Relaxed point defects in Li3Ge4Cu5O12 (P2/m)

Each is one defect in a periodic cell, named by the atoms that it adds and removes. Nearby atoms may have rearranged, and its site needn't be the most stable one. Unless it was free, the lattice is the bulk crystal's, which may come from another functional.

One O vacancy (Cu20Ge16Li12O47, charge +2), loosely relaxed in r2SCAN:
95
Lattice="-10.0627 0 0.0602 1.7276 8.7153 -5.6959 1.7276 -8.7153 -5.6959" pbc="T T T"
Li -6.613 -0.005 -11.29
O -4.758 0.033 -10.368
O 0.235 -0.018 -10.327
Cu -7.442 -4.353 -8.48
Cu -4.934 -2.905 -8.512
Cu 0.088 -2.934 -8.519
Cu -7.464 -1.675 -8.492
Cu -2.429 -1.673 -8.522
Li 0.082 -0.063 -8.502
Li -4.895 -0.014 -8.516
Cu -7.406 1.727 -8.501
Cu -2.496 1.659 -8.501
Cu 0.069 2.887 -8.51
Cu -7.439 4.355 -8.473
Cu -5.103 3.38 -8.399
O -2.481 -7.16 -6.657
O -0.024 -5.919 -6.735
O -2.636 -4.366 -6.671
O -4.899 -2.768 -6.683
O 0.13 -2.824 -6.671
O -7.426 -1.592 -6.667
O -2.384 -1.587 -6.69
O -5.105 -0.001 -6.698
O -0.062 -0.018 -6.689
O -7.425 1.582 -6.674
O -2.397 1.551 -6.682
O 0.122 2.768 -6.681
O -2.612 4.337 -6.688
O -4.911 5.892 -6.676
O 0.114 5.927 -6.693
O -2.398 7.125 -6.685
O -4.977 -5.922 -6.634
O -7.616 -4.392 -6.618
O -4.901 2.752 -6.65
O -7.635 4.356 -6.642
O -7.435 7.149 -6.649
O -7.394 -7.042 -6.526
Ge -5.7 -7.444 -5.8
Ge 1.525 -5.772 -5.834
Li -5.764 -4.249 -5.823
Ge -0.859 -7.331 -5.664
Li -0.855 -4.326 -5.672
Ge -3.297 -2.886 -5.665
Ge -5.797 -1.402 -5.679
Ge -0.777 -1.42 -5.672
Li -3.287 0 -5.667
Ge -5.807 1.408 -5.663
Ge -0.772 1.395 -5.669
Ge -3.296 2.877 -5.663
Li -0.78 4.338 -5.69
Ge -3.288 5.784 -5.666
Ge 1.723 5.802 -5.698
Ge -5.812 7.231 -5.664
Ge -0.783 7.28 -5.673
Li -3.266 8.645 -5.659
Ge -3.318 -5.791 -5.646
Ge -8.317 -2.878 -5.629
Li -8.327 0.007 -5.638
Ge -8.328 2.891 -5.626
Li -5.812 4.326 -5.62
O 0.854 -7.096 -4.7
O -1.706 -5.939 -4.652
O -4.044 -4.352 -4.666
O 1.097 -4.386 -4.671
O -6.691 -2.812 -4.661
O -1.684 -2.805 -4.667
O 0.846 -1.593 -4.66
O -6.523 -0.013 -4.664
O -1.674 2.782 -4.692
O -3.988 4.343 -4.654
O 1.04 4.356 -4.684
O -1.679 5.914 -4.664
O -4.201 7.13 -4.662
O 0.843 7.147 -4.681
O -4.279 -7.102 -4.634
O -4.194 -1.573 -4.647
O -1.475 -0.015 -4.643
O -4.194 1.552 -4.632
O 0.844 1.572 -4.639
O -6.713 2.773 -4.638
O -6.716 5.921 -4.646
Li -6.64 -0.006 -2.877
Cu -1.717 2.913 -2.876
Cu -4.263 -4.367 -2.834
Cu -6.655 -2.893 -2.825
Cu -1.653 -2.906 -2.831
Cu -9.196 -1.651 -2.777
Cu -4.157 -1.652 -2.819
Li -1.711 -0.005 -2.83
Cu -4.206 1.645 -2.803
Cu -6.707 2.921 -2.802
Cu -4.183 4.349 -2.818
Cu -9.171 1.73 -2.735
O -6.802 -0.097 -1.068
O -1.828 0.019 -0.99

One Ge vacancy (Cu20Ge15Li12O48, charge -4), loosely relaxed in r2SCAN:
95
Lattice="-10.0627 0 0.0602 1.7276 8.7153 -5.6959 1.7276 -8.7153 -5.6959" pbc="T T T"
O 0.166 -0.052 -10.395
O -2.427 1.519 -10.357
O -4.777 -0.055 -10.287
O 2.443 1.339 -10.279
Cu 2.593 -4.309 -8.554
Li 0.259 0.111 -8.576
Cu -4.977 -2.905 -8.495
Cu 0.078 -2.908 -8.541
Cu -7.469 -1.652 -8.46
Cu -2.43 -1.663 -8.505
Li -5.157 0.136 -8.523
Cu -2.449 1.641 -8.539
Cu 2.546 1.648 -8.544
Cu -4.917 2.849 -8.487
Cu 0.078 2.93 -8.55
O -0.08 -5.948 -6.781
O -0.109 0.023 -6.751
O -4.906 -5.92 -6.662
O -2.622 -4.352 -6.676
O -7.522 -4.186 -6.728
O -4.907 -2.752 -6.663
O 0.095 -2.758 -6.714
O -2.411 -1.553 -6.68
O -5.125 0.019 -6.669
O -2.422 1.566 -6.698
O 0.108 2.801 -6.708
O -2.614 4.336 -6.683
O 0.11 5.903 -6.693
O -7.427 7.102 -6.666
O -2.415 7.092 -6.704
O -7.449 -1.486 -6.627
O -7.434 1.59 -6.637
O -4.934 2.793 -6.634
O -7.623 4.347 -6.633
O -4.926 5.885 -6.647
Li -3.304 -8.692 -5.669
Li 1.727 -8.541 -5.698
Ge -0.697 -7.263 -5.702
Ge -3.305 -5.851 -5.668
Li -0.632 -4.475 -5.695
Ge 1.726 -3.024 -5.698
Ge -3.303 -2.912 -5.668
Ge -0.765 -1.422 -5.69
Li -3.304 -0.02 -5.668
Li 1.728 -0.022 -5.698
Ge -0.788 1.42 -5.708
Ge -3.303 2.891 -5.668
Ge 1.726 2.911 -5.698
Li -0.785 4.362 -5.691
Ge -3.304 5.798 -5.668
Ge 1.728 5.815 -5.698
Ge -0.796 7.314 -5.689
Ge -5.911 -7.26 -5.633
Li -5.976 -4.475 -5.641
Ge -5.844 -1.419 -5.647
Ge -5.82 1.417 -5.628
Li -5.823 4.362 -5.644
Ge -5.812 7.311 -5.649
O -1.703 -5.922 -4.676
O -3.986 -4.352 -4.66
O -1.701 -2.753 -4.672
O -4.198 -1.553 -4.657
O 0.84 -1.485 -4.709
O -1.481 0.019 -4.669
O 0.826 1.589 -4.697
O -1.674 2.795 -4.7
O -3.994 4.336 -4.653
O 1.015 4.348 -4.702
O -1.681 5.887 -4.69
O 0.819 7.102 -4.67
O -6.529 -5.947 -4.553
O 0.913 -4.185 -4.607
O -6.703 -2.757 -4.624
O -6.5 0.023 -4.583
O -4.186 1.566 -4.639
O -6.716 2.8 -4.629
O -6.718 5.902 -4.642
O -4.193 7.092 -4.633
Cu 0.861 -1.653 -2.876
Cu -4.192 -4.375 -2.834
Cu 0.86 -4.31 -2.842
Cu -6.686 -2.908 -2.797
Cu -1.631 -2.905 -2.84
Cu -4.178 -1.664 -2.832
Li -6.866 0.11 -2.758
Li -1.446 0.135 -2.815
Cu -9.154 1.649 -2.79
Cu -4.159 1.64 -2.798
Cu -1.69 2.849 -2.847
Cu -6.686 2.93 -2.787
Cu -4.144 4.34 -2.807
O -1.829 -0.055 -1.051
O -9.052 1.34 -1.055
O -4.181 1.52 -0.979
O -6.775 -0.052 -0.94

One interstitial O atom (Cu20Ge16Li12O49, charge -2), loosely relaxed in r2SCAN:
97
Lattice="-10.0627 0 0.0602 1.7276 8.7153 -5.6959 1.7276 -8.7153 -5.6959" pbc="T T T"
Li -6.609 -0.002 -11.276
Li -1.675 -0.002 -10.456
O -4.757 -0.002 -10.328
O 0.274 -0.003 -10.317
Cu 2.59 -1.631 -8.566
O -2.099 -0.003 -8.64
Cu 2.59 1.627 -8.566
Cu -4.897 -2.905 -8.539
Cu 0.047 -2.916 -8.539
Cu -2.394 -1.872 -8.518
Li -4.104 -0.002 -8.476
Li -0.297 -0.003 -8.474
Cu -2.393 1.867 -8.517
Cu -4.898 2.901 -8.539
Cu 0.046 2.91 -8.539
O -4.953 -5.897 -6.752
O -4.953 5.893 -6.752
O 0.091 -5.918 -6.684
O -7.653 -4.361 -6.673
O -2.592 -4.366 -6.69
O -4.909 -2.786 -6.693
O 0.114 -2.789 -6.693
O -7.442 -1.563 -6.678
O -5.092 -0.002 -6.748
O -7.441 1.559 -6.679
O -4.909 2.782 -6.693
O 0.114 2.785 -6.693
O -7.654 4.356 -6.671
O -2.592 4.36 -6.69
O 0.092 5.913 -6.685
O -2.395 -1.646 -6.631
O -0.032 -0.002 -6.637
O -2.394 1.64 -6.631
Ge -5.832 -7.299 -5.7
Ge -0.82 -7.306 -5.679
Ge -3.321 -5.797 -5.739
Ge 1.71 -5.814 -5.707
Li -5.822 -4.359 -5.706
Li -0.794 -4.363 -5.676
Ge -3.295 -2.912 -5.656
Ge 1.735 -2.902 -5.724
Ge -5.799 -1.412 -5.716
Ge -0.785 -1.419 -5.671
Li -3.268 -0.002 -5.728
Ge -5.799 1.407 -5.716
Ge -0.784 1.414 -5.67
Ge -3.295 2.907 -5.656
Ge 1.735 2.896 -5.723
Li -5.821 4.355 -5.705
Li -0.794 4.359 -5.677
Ge -3.32 5.793 -5.74
Ge 1.711 5.812 -5.707
Ge -5.833 7.295 -5.701
Ge -0.82 7.3 -5.68
Li -8.329 -0.002 -5.639
O 0.821 -7.145 -4.696
O -4.268 -6.983 -4.72
O -6.737 -5.915 -4.686
O -1.711 -5.929 -4.686
O 1.03 -4.352 -4.706
O -4.02 -4.329 -4.697
O -6.7 -2.795 -4.701
O -4.2 -1.559 -4.668
O 0.85 -1.587 -4.68
O -6.497 -0.002 -4.673
O -4.2 1.554 -4.667
O 0.851 1.582 -4.678
O -6.7 2.791 -4.701
O -4.019 4.325 -4.698
O 1.031 4.348 -4.707
O -6.736 5.91 -4.686
O -1.71 5.923 -4.686
O -4.269 6.978 -4.721
O 0.821 7.141 -4.696
O -1.661 -2.819 -4.641
O -1.492 -0.002 -4.634
O -1.661 2.815 -4.64
Cu 0.854 -4.375 -2.87
Cu -6.682 -2.934 -2.875
Cu 0.866 -1.668 -2.857
Cu 0.867 1.664 -2.856
Cu -6.681 2.929 -2.875
Cu 0.854 4.371 -2.872
Cu -4.182 -4.39 -2.848
Cu -1.65 -2.94 -2.817
Cu -4.164 -1.676 -2.842
Li -6.475 -0.001 -2.816
Li -1.708 -0.003 -2.827
Cu -4.163 1.673 -2.841
Cu -1.65 2.936 -2.817
Cu -4.181 4.386 -2.848
O -9.203 -1.568 -0.974
O -4.129 -1.596 -1.02
O -6.912 -0.002 -1.046
O -1.84 -0.002 -1.012
O -9.203 1.565 -0.972
O -4.129 1.592 -1.019

One interstitial Ge atom (Cu20Ge17Li12O48, charge +2), loosely relaxed in r2SCAN:
97
Lattice="-10.0627 0 0.0602 1.7276 8.7153 -5.6959 1.7276 -8.7153 -5.6959" pbc="T T T"
O -4.819 -0.002 -10.366
O 0.217 -0.002 -10.366
Ge -0.767 -0.004 -8.698
Cu 0.034 -2.79 -8.569
Cu 2.602 -1.75 -8.612
Cu -2.499 -1.722 -8.555
Li -5.058 0.007 -8.551
Cu -2.496 1.717 -8.555
Cu 2.601 1.745 -8.61
Cu 0.034 2.787 -8.569
Cu -4.968 -2.913 -8.54
Cu -4.969 2.91 -8.54
Li 1.705 -0.004 -6.992
O -0.123 -0.002 -6.761
O -4.962 -5.928 -6.712
O 0.073 -5.907 -6.731
O -7.673 -4.356 -6.689
O -2.637 -4.365 -6.716
O -4.945 -2.791 -6.702
O 0.087 -2.76 -6.726
O -7.45 -1.598 -6.715
O -2.439 -1.586 -6.705
O -5.172 -0.002 -6.709
O -7.45 1.593 -6.714
O -2.438 1.581 -6.705
O -4.945 2.786 -6.702
O 0.087 2.757 -6.726
O -7.673 4.352 -6.688
O -2.636 4.36 -6.715
O -4.962 5.923 -6.712
O 0.073 5.903 -6.73
Ge -5.866 -7.304 -5.705
Ge -0.809 -7.271 -5.741
Ge -3.35 -5.814 -5.718
Ge 1.699 -5.805 -5.729
Li -5.849 -4.367 -5.695
Li -0.822 -4.366 -5.716
Ge -3.341 -2.922 -5.699
Ge 1.705 -2.916 -5.735
Ge -0.832 -1.453 -5.678
Ge -5.83 -1.426 -5.681
Li -3.34 -0.002 -5.701
Ge -5.831 1.421 -5.68
Ge -0.832 1.449 -5.679
Ge -3.34 2.917 -5.699
Ge 1.706 2.911 -5.735
Li -5.85 4.362 -5.695
Li -0.822 4.361 -5.722
Ge -3.35 5.81 -5.718
Ge 1.7 5.799 -5.729
Ge -5.866 7.299 -5.705
Ge -0.81 7.266 -5.741
O -4.245 -7.141 -4.709
O 0.795 -7.137 -4.726
O -6.748 -5.924 -4.679
O -1.728 -5.946 -4.714
O -4.033 -4.369 -4.692
O 0.998 -4.353 -4.724
O -6.75 -2.778 -4.686
O -1.717 -2.813 -4.7
O -4.214 -1.582 -4.682
O 0.795 -1.596 -4.689
O -1.479 -0.002 -4.69
O -4.214 1.576 -4.682
O 0.795 1.592 -4.688
O -6.75 2.773 -4.685
O -1.717 2.809 -4.7
O 0.999 4.348 -4.724
O -4.033 4.364 -4.693
O -6.747 5.919 -4.68
O -1.729 5.942 -4.714
O -4.245 7.136 -4.709
O 0.795 7.132 -4.728
O -6.494 -0.003 -4.608
Li -8.32 -0.002 -4.411
Cu -4.212 -4.355 -2.858
Cu 0.839 -4.356 -2.887
Cu -1.688 -2.934 -2.866
Cu -4.158 -1.693 -2.859
Cu 0.791 -1.748 -2.855
Li -1.657 -0.001 -2.851
Cu -4.157 1.688 -2.859
Cu 0.79 1.744 -2.854
Cu -1.688 2.93 -2.866
Cu -4.213 4.35 -2.858
Cu 0.84 4.352 -2.887
Cu -6.718 -2.908 -2.849
Cu -6.717 2.904 -2.848
Li -6.222 0.001 -2.747
O -9.222 -1.578 -0.985
O -4.171 -1.565 -1.033
O -6.902 -0.002 -1.048
O -1.874 -0.002 -1.028
O -9.222 1.574 -0.985
O -4.17 1.561 -1.032
Li -5.105 -0.003 -0.158
Li -0.037 -0.003 -0.02

Li in place of one Ge atom (Cu20Ge15Li13O48, charge -3), relaxed in r2SCAN:
96
Lattice="-10.0627 0 0.0602 1.7276 8.7153 -5.6959 1.7276 -8.7153 -5.6959" pbc="T T T"
O 0.194 -0.033 -10.387
O -2.44 1.533 -10.356
O -4.776 -0.046 -10.293
O 2.489 1.441 -10.331
Li 0.181 0.07 -8.563
Cu 2.548 1.63 -8.559
Cu -7.455 -4.314 -8.479
Cu -4.97 -2.908 -8.499
Cu 0.076 -2.903 -8.54
Cu -2.434 -1.66 -8.51
Cu -7.47 -1.643 -8.469
Li -5.095 0.104 -8.516
Cu -2.442 1.644 -8.532
Cu -4.91 2.862 -8.507
Cu 0.072 2.924 -8.539
O -4.899 -5.924 -6.669
O -0.016 -5.944 -6.744
O -2.613 -4.353 -6.677
O -7.573 -4.247 -6.693
O -4.912 -2.764 -6.663
O 0.096 -2.755 -6.712
O -2.413 -1.556 -6.682
O -5.122 0.012 -6.674
O -0.104 0.022 -6.738
O -7.438 1.584 -6.652
O -2.415 1.57 -6.693
O -4.926 2.792 -6.653
O 0.106 2.8 -6.695
O -2.609 4.342 -6.681
O -4.925 5.9 -6.651
O 0.109 5.905 -6.693
O -7.432 7.119 -6.666
O -2.415 7.108 -6.698
O -7.447 -1.511 -6.635
O -7.636 4.353 -6.645
Li -3.303 -8.696 -5.669
Li 1.729 -8.593 -5.698
Ge -0.724 -7.273 -5.698
Ge -3.303 -5.841 -5.669
Li 1.726 -5.824 -5.699
Li -0.68 -4.437 -5.689
Ge 1.728 -2.982 -5.699
Ge -3.303 -2.912 -5.67
Ge -0.771 -1.417 -5.691
Li -3.303 -0.013 -5.669
Li 1.729 -0.016 -5.7
Ge -0.787 1.419 -5.693
Ge -3.303 2.895 -5.669
Ge 1.729 2.908 -5.699
Li -5.823 4.361 -5.659
Li -0.783 4.361 -5.68
Ge -3.303 5.801 -5.67
Ge 1.729 5.819 -5.7
Ge -0.79 7.31 -5.691
Ge -5.883 -7.274 -5.641
Li -5.927 -4.438 -5.649
Ge -5.835 -1.417 -5.648
Ge -5.819 1.419 -5.644
Ge -5.816 7.31 -5.65
O -1.708 -5.924 -4.669
O -3.993 -4.353 -4.662
O -1.694 -2.763 -4.675
O -4.193 -1.557 -4.657
O 0.841 -1.509 -4.704
O -1.485 0.012 -4.663
O 0.832 1.584 -4.688
O -1.68 2.792 -4.685
O -3.997 4.343 -4.658
O 1.03 4.354 -4.694
O -1.68 5.9 -4.688
O 0.826 7.12 -4.674
O -6.591 -5.945 -4.595
O 0.965 -4.246 -4.645
O -6.702 -2.756 -4.627
O -6.503 0.022 -4.602
O -4.191 1.57 -4.646
O -6.712 2.8 -4.643
O -6.714 5.905 -4.646
O -4.191 7.107 -4.641
Cu 0.848 -4.314 -2.859
Cu 0.865 -1.643 -2.871
Cu -4.183 -4.369 -2.83
Cu -6.681 -2.903 -2.799
Cu -1.636 -2.908 -2.84
Cu -4.172 -1.66 -2.83
Li -6.786 0.07 -2.777
Li -1.505 0.104 -2.822
Cu -9.153 1.629 -2.781
Cu -4.164 1.644 -2.806
Cu -6.678 2.923 -2.799
Cu -1.697 2.863 -2.832
Cu -4.15 4.346 -2.812
O -6.799 -0.033 -0.952
O -1.831 -0.045 -1.045
O -9.096 1.439 -1.009
O -4.167 1.532 -0.983

Cu in place of one Ge atom (Cu21Ge15Li12O48, charge -3), loosely relaxed in r2SCAN:
96
Lattice="-10.0627 0 0.0602 1.7276 8.7153 -5.6959 1.7276 -8.7153 -5.6959" pbc="T T T"
O 0.187 -0.047 -10.383
O -2.416 1.52 -10.358
O -4.764 -0.051 -10.295
O 2.461 1.419 -10.323
Li 0.167 0.059 -8.56
Cu -7.45 -4.288 -8.487
Cu -4.972 -2.91 -8.492
Cu 0.077 -2.909 -8.538
Cu -2.437 -1.666 -8.507
Cu -7.473 -1.626 -8.469
Li -5.088 0.108 -8.516
Cu -2.44 1.642 -8.533
Cu 2.518 1.59 -8.545
Cu -4.869 2.855 -8.491
Cu 0.08 2.923 -8.547
O -0.072 -5.958 -6.765
O -4.897 -5.925 -6.665
O -2.616 -4.348 -6.673
O -7.567 -4.204 -6.699
O -4.915 -2.762 -6.657
O 0.093 -2.748 -6.708
O -2.419 -1.551 -6.68
O -5.119 0.016 -6.676
O -0.112 0.024 -6.74
O -2.417 1.569 -6.695
O 0.108 2.807 -6.705
O -2.606 4.344 -6.682
O 0.113 5.905 -6.692
O -7.43 7.119 -6.655
O -2.412 7.103 -6.696
O -7.446 -1.492 -6.631
O -7.436 1.586 -6.644
O -4.929 2.797 -6.643
O -7.629 4.354 -6.634
O -4.925 5.891 -6.65
Li 1.731 -8.628 -5.71
Ge -0.765 -7.303 -5.701
Ge -3.304 -5.833 -5.669
Cu 1.722 -5.836 -5.702
Li -0.702 -4.419 -5.693
Ge -3.305 -2.904 -5.667
Ge 1.724 -2.931 -5.696
Ge -0.78 -1.408 -5.69
Li -3.304 -0.005 -5.668
Li 1.726 0.006 -5.704
Ge -0.787 1.428 -5.703
Ge -3.303 2.896 -5.672
Ge 1.727 2.911 -5.701
Li -5.822 4.358 -5.651
Li -0.783 4.359 -5.686
Ge -3.302 5.795 -5.668
Ge -0.79 7.298 -5.69
Ge -5.836 -7.302 -5.642
Li -5.904 -4.421 -5.64
Ge -5.83 -1.406 -5.648
Ge -5.82 1.422 -5.642
Ge -8.332 5.814 -5.634
Ge -5.81 7.293 -5.646
O -1.706 -5.926 -4.678
O -3.994 -4.349 -4.663
O -1.697 -2.759 -4.675
O -4.193 -1.552 -4.655
O 0.837 -1.482 -4.706
O -1.488 0.022 -4.668
O 0.832 1.583 -4.702
O -1.678 2.799 -4.701
O -3.999 4.341 -4.658
O 1.026 4.352 -4.696
O -1.678 5.894 -4.687
O 0.827 7.12 -4.678
O -6.536 -5.962 -4.58
O 0.942 -4.189 -4.627
O -6.704 -2.747 -4.628
O -6.501 0.024 -4.599
O -4.19 1.568 -4.648
O -6.715 2.8 -4.639
O -6.715 5.903 -4.639
O -4.188 7.102 -4.638
Cu 0.864 -1.616 -2.865
Cu -1.745 2.864 -2.853
Cu -4.189 -4.37 -2.831
Cu 0.832 -4.272 -2.841
Cu -6.686 -2.907 -2.799
Cu -1.629 -2.905 -2.841
Cu -4.17 -1.661 -2.828
Li -6.789 0.059 -2.776
Li -1.51 0.118 -2.827
Cu -9.109 1.574 -2.805
Cu -4.167 1.641 -2.808
Cu -6.678 2.92 -2.797
Cu -4.149 4.342 -2.811
O -1.834 -0.051 -1.048
O -9.05 1.394 -1.032
O -4.184 1.521 -0.98
O -6.779 -0.053 -0.949
Li -5.029 -0.002 0.025

Cu in place of one Ge atom (Cu21Ge15Li12O48, charge -1), loosely relaxed in r2SCAN:
96
Lattice="-10.0627 0 0.0602 1.7276 8.7153 -5.6959 1.7276 -8.7153 -5.6959" pbc="T T T"
O 0.211 -0.023 -10.369
O -4.78 -0.024 -10.31
O 2.505 1.469 -10.339
Cu 2.558 1.633 -8.551
Cu -7.458 -4.311 -8.484
Cu -4.959 -2.907 -8.502
Cu 0.074 -2.903 -8.534
Cu -2.437 -1.659 -8.514
Cu -7.471 -1.642 -8.479
Li -4.991 0.023 -8.504
Li 0.095 0.012 -8.547
Cu -2.444 1.655 -8.525
Cu -4.91 2.878 -8.514
Cu 0.068 2.913 -8.531
O -2.425 -7.161 -6.683
O -4.906 -5.929 -6.67
O 0.022 -5.938 -6.715
O -2.608 -4.354 -6.679
O -7.586 -4.264 -6.683
O -4.916 -2.776 -6.665
O 0.102 -2.765 -6.702
O -2.412 -1.563 -6.687
O -5.119 0.009 -6.676
O -0.095 0.015 -6.722
O -7.44 1.582 -6.656
O -2.412 1.574 -6.691
O -4.921 2.79 -6.665
O 0.107 2.795 -6.691
O -7.638 4.356 -6.652
O -2.609 4.35 -6.681
O -4.922 5.913 -6.66
O 0.11 5.915 -6.695
O -7.436 7.132 -6.662
O -2.414 7.125 -6.695
O -7.442 -1.531 -6.648
Ge -5.836 -7.299 -5.654
Ge -0.77 -7.299 -5.681
Ge -3.302 -5.821 -5.669
Li -5.864 -4.385 -5.665
Li -0.745 -4.387 -5.68
Ge -3.303 -2.905 -5.67
Ge 1.73 -2.92 -5.702
Ge -5.822 -1.412 -5.652
Ge -0.782 -1.41 -5.689
Li -3.303 -0.003 -5.669
Li 1.729 0.001 -5.698
Ge -5.818 1.422 -5.653
Ge -0.788 1.418 -5.686
Ge -3.303 2.901 -5.67
Ge 1.729 2.909 -5.699
Li -5.82 4.359 -5.658
Li -0.786 4.359 -5.682
Ge -3.303 5.807 -5.67
Ge 1.728 5.814 -5.702
Ge -5.816 7.301 -5.652
Ge -0.792 7.298 -5.687
Li -8.335 -8.668 -5.632
Cu -8.332 -5.82 -5.639
O -4.182 -7.16 -4.654
O -1.7 -5.928 -4.666
O -3.996 -4.354 -4.66
O 0.988 -4.273 -4.664
O -1.688 -2.776 -4.676
O -4.192 -1.563 -4.652
O 0.837 -1.536 -4.691
O -1.487 0.008 -4.658
O 0.833 1.583 -4.68
O -1.685 2.789 -4.674
O -3.998 4.351 -4.659
O 1.031 4.357 -4.692
O -1.684 5.911 -4.679
O 0.83 7.13 -4.678
O -6.626 -5.935 -4.623
O -6.707 -2.765 -4.637
O -6.507 0.015 -4.618
O -4.194 1.575 -4.646
O -6.712 2.797 -4.645
O -6.716 5.916 -4.647
O -4.194 7.125 -4.645
Cu 0.855 -4.318 -2.861
Cu 0.866 -1.646 -2.861
Cu -4.174 -4.36 -2.826
Cu -6.68 -2.902 -2.805
Cu -1.648 -2.908 -2.839
Cu -4.169 -1.659 -2.826
Li -6.698 0.012 -2.794
Li -1.613 0.02 -2.831
Cu -9.17 1.641 -2.783
Cu -4.162 1.654 -2.812
Cu -6.674 2.915 -2.805
Cu -1.696 2.876 -2.824
Cu -4.16 4.356 -2.818
O -6.822 -0.02 -0.973
O -1.83 -0.025 -1.026
O -9.118 1.479 -0.993
Li -5.031 0.001 0.027

Ge in place of one Li atom (Cu20Ge17Li11O48, charge +3), loosely relaxed in r2SCAN:
96
Lattice="-10.0627 0 0.0602 1.7276 8.7153 -5.6959 1.7276 -8.7153 -5.6959" pbc="T T T"
O 2.647 -1.434 -10.399
O -4.977 -0.001 -10.361
O 0.283 -0.001 -10.395
O 2.647 1.433 -10.399
Cu -4.945 -2.903 -8.511
Cu 0.092 -2.915 -8.516
Cu -2.434 -1.671 -8.511
Cu -7.422 -1.587 -8.476
Li 0.042 0.001 -8.536
Cu -7.422 1.585 -8.475
Cu -2.435 1.668 -8.51
Cu -4.945 2.901 -8.511
Cu 0.093 2.913 -8.516
Li -4.75 -0.007 -8.444
O 0.125 -5.963 -6.663
O -4.932 -5.935 -6.681
O -7.63 -4.372 -6.657
O -2.602 -4.371 -6.678
O -4.916 -2.791 -6.671
O 0.117 -2.804 -6.685
O -7.435 -1.572 -6.658
O -2.405 -1.582 -6.692
O -5.116 -0.001 -6.677
O -0.092 -0.001 -6.716
O -7.435 1.57 -6.657
O -2.405 1.579 -6.691
O -4.916 2.788 -6.671
O 0.117 2.802 -6.685
O -7.63 4.371 -6.656
O -2.602 4.368 -6.678
O -4.931 5.934 -6.681
O 0.125 5.961 -6.663
Ge -5.761 -7.254 -5.659
Ge -0.842 -7.257 -5.681
Ge -3.304 -5.786 -5.671
Ge 1.728 -5.739 -5.699
Li -5.805 -4.312 -5.668
Li -0.801 -4.311 -5.672
Ge -3.302 -2.896 -5.67
Ge 1.728 -2.875 -5.7
Ge -5.814 -1.41 -5.654
Ge -0.791 -1.411 -5.688
Li -3.303 -0.001 -5.67
Li 1.729 -0.001 -5.7
Ge -5.814 1.408 -5.654
Ge -0.791 1.409 -5.688
Ge -3.303 2.893 -5.67
Ge 1.728 2.874 -5.7
Li -5.805 4.309 -5.666
Li -0.801 4.309 -5.673
Ge 1.728 5.738 -5.7
Ge -3.303 5.784 -5.671
Ge -5.761 7.253 -5.66
Ge -0.842 7.255 -5.681
O -6.731 -5.963 -4.677
O -1.675 -5.937 -4.661
O -4.003 -4.37 -4.662
O 1.023 -4.372 -4.682
O -6.723 -2.803 -4.656
O -1.689 -2.791 -4.669
O 0.83 -1.571 -4.682
O -1.487 -0.001 -4.665
O 0.83 1.569 -4.681
O -6.723 2.801 -4.657
O -1.689 2.788 -4.669
O -4.004 4.368 -4.662
O 1.023 4.37 -4.683
O -1.674 5.935 -4.661
O -6.731 5.961 -4.677
O -4.196 -7.16 -4.648
O -4.2 -1.583 -4.649
O -6.514 -0.001 -4.623
O -4.2 1.58 -4.648
O -4.196 7.158 -4.648
Cu 0.865 -4.358 -2.852
Cu 0.817 -1.585 -2.863
Li -1.861 0 -2.901
Cu 0.817 1.583 -2.863
Cu 0.864 4.357 -2.852
Cu -4.167 -4.359 -2.822
Cu -6.698 -2.916 -2.826
Cu -1.66 -2.903 -2.83
Cu -4.172 -1.672 -2.829
Li -6.647 -0.003 -2.803
Cu -4.172 1.67 -2.829
Cu -6.697 2.913 -2.826
Cu -1.661 2.901 -2.829
Cu -4.166 4.357 -2.822
O -4.136 -1.557 -0.995
O -1.629 -0.001 -0.984
O -4.136 1.555 -0.994
O -9.252 -1.434 -0.939
O -6.889 -0.001 -0.943
O -9.252 1.432 -0.939
Li -5.03 -0.001 0.026
Ge -0.001 -0.001 -0.005
